Relaxed structures from a DFT study of these cases:
- the etch step (*Ge)2(*GeH)SiH + H(g) → (*Ge)2SiH2 + *GeH• (H• breaking the Si-Ge dimer bond, from the Si side) on Si0.5Ge0.5(100)-(2×1), with one H on each dimer atom
- the etch step H(g) → H (on the site's own Si), with the surface's Ge-Si parted (the first reaction of H• near the Si-Ge dimer bond of (*Ge)2(*GeH)SiH) on Si0.5Ge0.5(100)-(2×1), with one H on each dimer atom

They can include metastable forms and reference structures, such as a clean host or a free molecule. Learned potentials proposed many of the starting structures, and made any amorphous part.

A slab (Ge28H25Si28, net moment 1 μB), relaxed in r2SCAN+rVV10 with the first 32 atoms held:
81
Lattice="11.0667 0 0 0 11.0667 0 0 0 25" pbc="T T F"
H 3.598 0.842 6.015
H 9.121 0.841 6.005
H 4.704 1.916 6.021
H 10.257 1.954 6.036
H 0.807 3.582 6.037
H 6.372 3.599 6.016
H 1.93 4.685 6.029
H 7.483 4.721 6.046
H 9.133 6.326 6.044
H 3.584 6.371 6
H 4.724 7.489 6.036
H 10.237 7.505 6.044
H 0.831 9.102 6.049
H 6.342 9.119 6.042
H 1.928 10.234 6.016
H 7.467 10.225 6.018
Ge 2.767 0 6.959
Ge 8.3 0 6.959
Si 0 2.767 6.959
Ge 5.533 2.767 6.959
Ge 2.767 5.533 6.959
Si 8.3 5.533 6.959
Si 0 8.3 6.959
Si 5.533 8.3 6.959
Si 1.383 1.383 8.343
Ge 6.917 1.383 8.343
Si 4.15 4.15 8.343
Ge 9.683 4.15 8.343
Si 1.383 6.917 8.343
Si 6.917 6.917 8.343
Ge 4.15 9.683 8.343
Ge 9.683 9.683 8.343
Si 2.731 2.805 9.672
Si 0.033 5.52 9.696
Ge 5.534 5.536 9.722
Ge 2.76 8.279 9.738
Si 8.257 8.299 9.695
Si 5.556 11.035 9.724
Ge 11.064 0.049 9.759
Ge 8.333 2.745 9.785
Ge 4.131 1.388 10.987
Ge 9.653 6.896 11.006
Si 1.406 9.708 11.043
Si 1.348 4.125 11.1
Si 6.945 4.177 11.059
Si 9.71 1.402 11.226
Ge 4.162 6.919 11.224
Ge 6.902 9.641 11.196
Ge 11.059 8.34 12.344
Ge 5.555 2.8 12.37
Si 8.276 5.532 12.398
Si 2.784 11.055 12.352
Ge 8.332 0.004 12.634
Si 0.05 2.764 12.565
Ge 2.687 5.501 12.572
Si 5.535 8.267 12.692
Si 1.467 1.286 13.805
Si 4.088 9.78 13.849
Ge 6.828 1.457 13.94
Ge 4.153 4.065 13.874
Ge 9.669 4.229 13.858
Si 7.007 6.807 13.927
Ge 1.287 7.005 13.908
Si 9.804 9.641 13.884
Si 4.993 0.473 15.117
Ge 3.253 2.183 15.137
Si 10.54 6.071 15.127
Ge 8.843 7.834 15.094
Ge 2.264 8.886 15.121
Si 0.518 10.605 15.063
Ge 7.905 3.227 15.22
Si 6.627 5.237 15.692
H 5.275 5.054 16.286
H 5.347 0.065 16.508
H 10.888 5.684 16.525
H 8.434 8.217 16.524
H 0.162 11.022 16.452
H 2.81 2.539 16.564
H 8.47 2.713 16.557
H 2.652 8.532 16.566
H 7.45 5.8 16.811

A slab (Ge28H25Si28, net moment 1 μB), relaxed in r2SCAN+rVV10 with the first 32 atoms held:
81
Lattice="11.0667 0 0 0 11.0667 0 0 0 25" pbc="T T F"
H 3.598 0.842 6.015
H 9.121 0.841 6.005
H 4.704 1.916 6.021
H 10.257 1.954 6.036
H 0.807 3.582 6.037
H 6.372 3.599 6.016
H 1.93 4.685 6.029
H 7.483 4.721 6.046
H 9.133 6.326 6.044
H 3.584 6.371 6
H 4.724 7.489 6.036
H 10.237 7.505 6.044
H 0.831 9.102 6.049
H 6.342 9.119 6.042
H 1.928 10.234 6.016
H 7.467 10.225 6.018
Ge 2.767 0 6.959
Ge 8.3 0 6.959
Si 0 2.767 6.959
Ge 5.533 2.767 6.959
Ge 2.767 5.533 6.959
Si 8.3 5.533 6.959
Si 0 8.3 6.959
Si 5.533 8.3 6.959
Si 1.383 1.383 8.343
Ge 6.917 1.383 8.343
Si 4.15 4.15 8.343
Ge 9.683 4.15 8.343
Si 1.383 6.917 8.343
Si 6.917 6.917 8.343
Ge 4.15 9.683 8.343
Ge 9.683 9.683 8.343
Si 2.725 2.806 9.673
Si 0.054 5.509 9.704
Ge 5.55 5.528 9.723
Ge 2.735 8.286 9.74
Si 8.256 8.305 9.689
Si 5.55 11.046 9.714
Ge 0.004 0.029 9.76
Ge 8.325 2.76 9.785
Ge 4.117 1.382 10.982
Ge 9.664 6.898 10.982
Si 1.372 4.125 11.136
Si 6.956 4.186 11.1
Si 1.371 9.677 11.096
Si 9.718 1.405 11.186
Ge 4.159 6.921 11.181
Ge 6.905 9.667 11.173
Ge 5.537 2.777 12.362
Si 8.32 5.578 12.413
Ge 11.011 8.286 12.421
Si 2.765 11.051 12.355
Ge 8.344 0.028 12.602
Si 0.03 2.741 12.552
Ge 2.752 5.505 12.587
Si 5.508 8.3 12.614
Si 1.458 1.286 13.814
Si 6.95 6.857 13.846
Si 4.077 9.772 13.835
Ge 6.828 1.44 13.927
Ge 4.225 4.08 13.937
Ge 9.661 4.201 13.858
Ge 1.314 6.962 13.935
Si 9.762 9.658 13.912
Si 4.995 0.456 15.102
Ge 3.26 2.179 15.133
Si 6.062 5.072 15.115
Ge 2.265 8.874 15.126
Si 0.513 10.598 15.076
Ge 7.779 3.32 15.159
Ge 8.298 8.292 15.184
Si 0.023 5.479 15.273
H 0.964 4.529 15.937
H 7.389 9.167 16.077
H 10.32 6.179 16.338
H 5.341 0.051 16.495
H 5.716 5.477 16.51
H 0.173 11.012 16.469
H 2.836 2.518 16.571
H 8.176 2.975 16.604
H 2.666 8.544 16.573

A slab (Ge28H25Si28, net moment 1 μB), relaxed in r2SCAN+rVV10 with the first 32 atoms held:
81
Lattice="11.0667 0 0 0 11.0667 0 0 0 25" pbc="T T F"
H 3.598 0.842 6.015
H 9.121 0.841 6.005
H 4.704 1.916 6.021
H 10.257 1.954 6.036
H 0.807 3.582 6.037
H 6.372 3.599 6.016
H 1.93 4.685 6.029
H 7.483 4.721 6.046
H 9.133 6.326 6.044
H 3.584 6.371 6
H 4.724 7.489 6.036
H 10.237 7.505 6.044
H 0.831 9.102 6.049
H 6.342 9.119 6.042
H 1.928 10.234 6.016
H 7.467 10.225 6.018
Ge 2.767 0 6.959
Ge 8.3 0 6.959
Si 0 2.767 6.959
Ge 5.533 2.767 6.959
Ge 2.767 5.533 6.959
Si 8.3 5.533 6.959
Si 0 8.3 6.959
Si 5.533 8.3 6.959
Si 1.383 1.383 8.343
Ge 6.917 1.383 8.343
Si 4.15 4.15 8.343
Ge 9.683 4.15 8.343
Si 1.383 6.917 8.343
Si 6.917 6.917 8.343
Ge 4.15 9.683 8.343
Ge 9.683 9.683 8.343
Si 2.725 2.806 9.674
Si 0.054 5.51 9.704
Ge 5.55 5.528 9.723
Ge 2.736 8.286 9.74
Si 8.256 8.305 9.689
Si 5.551 11.045 9.714
Ge 0.004 0.028 9.76
Ge 8.325 2.759 9.785
Ge 4.118 1.381 10.983
Ge 9.664 6.898 10.983
Si 1.372 4.126 11.137
Si 6.957 4.186 11.099
Si 1.371 9.676 11.095
Si 9.718 1.404 11.186
Ge 4.16 6.92 11.181
Ge 6.905 9.667 11.174
Ge 5.537 2.778 12.361
Si 8.319 5.578 12.415
Ge 11.011 8.287 12.421
Si 2.765 11.05 12.355
Ge 8.345 0.027 12.602
Si 0.029 2.74 12.552
Ge 2.751 5.506 12.588
Si 5.509 8.299 12.614
Si 1.458 1.286 13.814
Si 6.952 6.859 13.849
Si 4.077 9.771 13.834
Ge 6.829 1.44 13.925
Ge 4.226 4.081 13.938
Ge 9.66 4.202 13.858
Ge 1.312 6.962 13.935
Si 9.76 9.657 13.913
Si 4.997 0.453 15.1
Ge 3.262 2.178 15.132
Si 6.063 5.073 15.115
Ge 2.264 8.874 15.126
Si 0.512 10.598 15.076
Ge 7.779 3.319 15.159
Ge 8.325 8.267 15.191
Si 0.039 5.463 15.272
H 0.995 4.5 15.894
H 7.443 9.112 16.139
H 10.358 6.139 16.368
H 5.344 0.048 16.493
H 5.717 5.475 16.51
H 0.174 11.014 16.469
H 2.84 2.515 16.57
H 8.176 2.973 16.603
H 2.666 8.544 16.572
